Relaxed point defects in Y4SiTe3 (Cmmm)

Each is one defect in a periodic cell, named by the atoms that it adds and removes. Nearby atoms may have rearranged, and its site needn't be the most stable one. Unless it was free, the lattice is the bulk crystal's, which may come from another functional.

One Y vacancy (Si6Te18Y23), relaxed in r2SCAN+rVV10:
47
Lattice="-4.3421 6.0821 8.5254 -4.3421 -6.0821 8.5254 17.3684 0 -8.5254" pbc="T T T"
Si 13.034 -0.001 -6.397
Y 11.1 -0.001 -4.266
Y 14.994 0.015 -4.28
Te 15.185 -3.044 -4.245
Y 13.071 2.847 -2.186
Y 13.012 -2.855 -2.102
Te 8.684 0.014 -2.131
Si 13.037 -0.002 -2.128
Te 6.511 -3.039 0.005
Y 2.374 0.015 0.017
Y 6.268 -0.001 0.004
Y 11.092 -0.01 0.028
Te 6.507 3.042 0.008
Te 10.872 3.044 -0.029
Te 10.908 -3.039 0.056
Y 8.716 -3.246 2.125
Y 4.329 -2.827 2.145
Te 0 -0.058 2.131
Si 4.334 -0.001 2.134
Te 8.676 0.008 2.126
Y 4.311 2.836 2.138
Y 8.697 3.255 2.118
Te 2.118 3.043 4.206
Te 2.155 -3.038 4.292
Te 6.519 -3.04 4.255
Y 2.374 0.022 4.259
Y 6.272 0.002 4.263
Te 6.515 3.043 4.258
Y -0.045 -3.236 6.449
Y 4.342 -2.817 6.394
Te -0.005 -0.007 6.417
Si 4.342 0.011 6.394
Te 8.689 -0.007 6.371
Y 4.342 2.853 6.394
Y 0.014 3.228 6.365
Y 2.413 0.002 8.525
Y 6.31 0.022 8.529
Te -2.159 3.038 8.507
Te -2.259 -3.048 8.611
Y -2.408 -0.016 8.56
Te 0.008 0.008 10.663
Si -4.342 0.074 10.657
Y -4.342 2.896 10.657
Te -6.426 -3.048 12.703
Y -6.276 -0.016 12.753
Y -2.408 -0.01 12.76
Si -4.353 -0.002 14.917

One Te vacancy (Si6Te17Y24), relaxed in r2SCAN+rVV10:
47
Lattice="-4.3421 6.0821 8.5254 -4.3421 -6.0821 8.5254 17.3684 0 -8.5254" pbc="T T T"
Y 11.103 -0.002 -4.264
Y 14.971 -0.01 -4.267
Y 13.064 2.818 -2.158
Y 13.064 -2.852 -2.097
Te 8.684 0.005 -2.121
Si 13.05 -0.014 -2.138
Te 10.86 -3.059 -0.01
Te 6.496 -3.024 0.018
Y 6.241 0.024 0.005
Y 11.128 -0.024 -0.005
Y 2.388 0.095 -0.001
Te 10.872 3.024 -0.018
Y 8.697 -3.258 2.122
Te 0.005 0.006 2.116
Si 4.319 0.014 2.138
Te 8.684 -0.005 2.121
Y 4.305 2.852 2.097
Y 8.693 3.245 2.132
Si 8.69 6.078 2.128
Y 4.305 -2.818 2.158
Te -2.168 -3.047 4.275
Te 2.117 -3.037 4.317
Te 6.513 -3.041 4.263
Y 2.397 0.01 4.267
Y 6.266 0.002 4.264
Te 2.168 3.047 4.25
Te 6.513 3.041 4.263
Si -0.021 -6.071 6.396
Y 4.329 -2.824 6.403
Te -0.005 -0.006 6.409
Si 4.337 0.004 6.397
Te 8.686 -0.002 6.393
Y 4.333 2.837 6.393
Y 0.002 3.255 6.388
Y -0.076 -3.236 6.481
Te 2.166 -3.023 8.535
Y -2.388 -0.095 8.527
Y 2.408 0.009 8.53
Y 6.276 -0.009 8.521
Te -2.171 3.041 8.525
Y -4.266 -2.846 10.57
Si -4.321 -0.012 10.655
Te -0.002 0.002 10.658
Y -4.344 2.827 10.663
Te -6.459 -3.045 12.734
Y -6.272 0.002 12.785
Y -2.412 -0.002 12.792
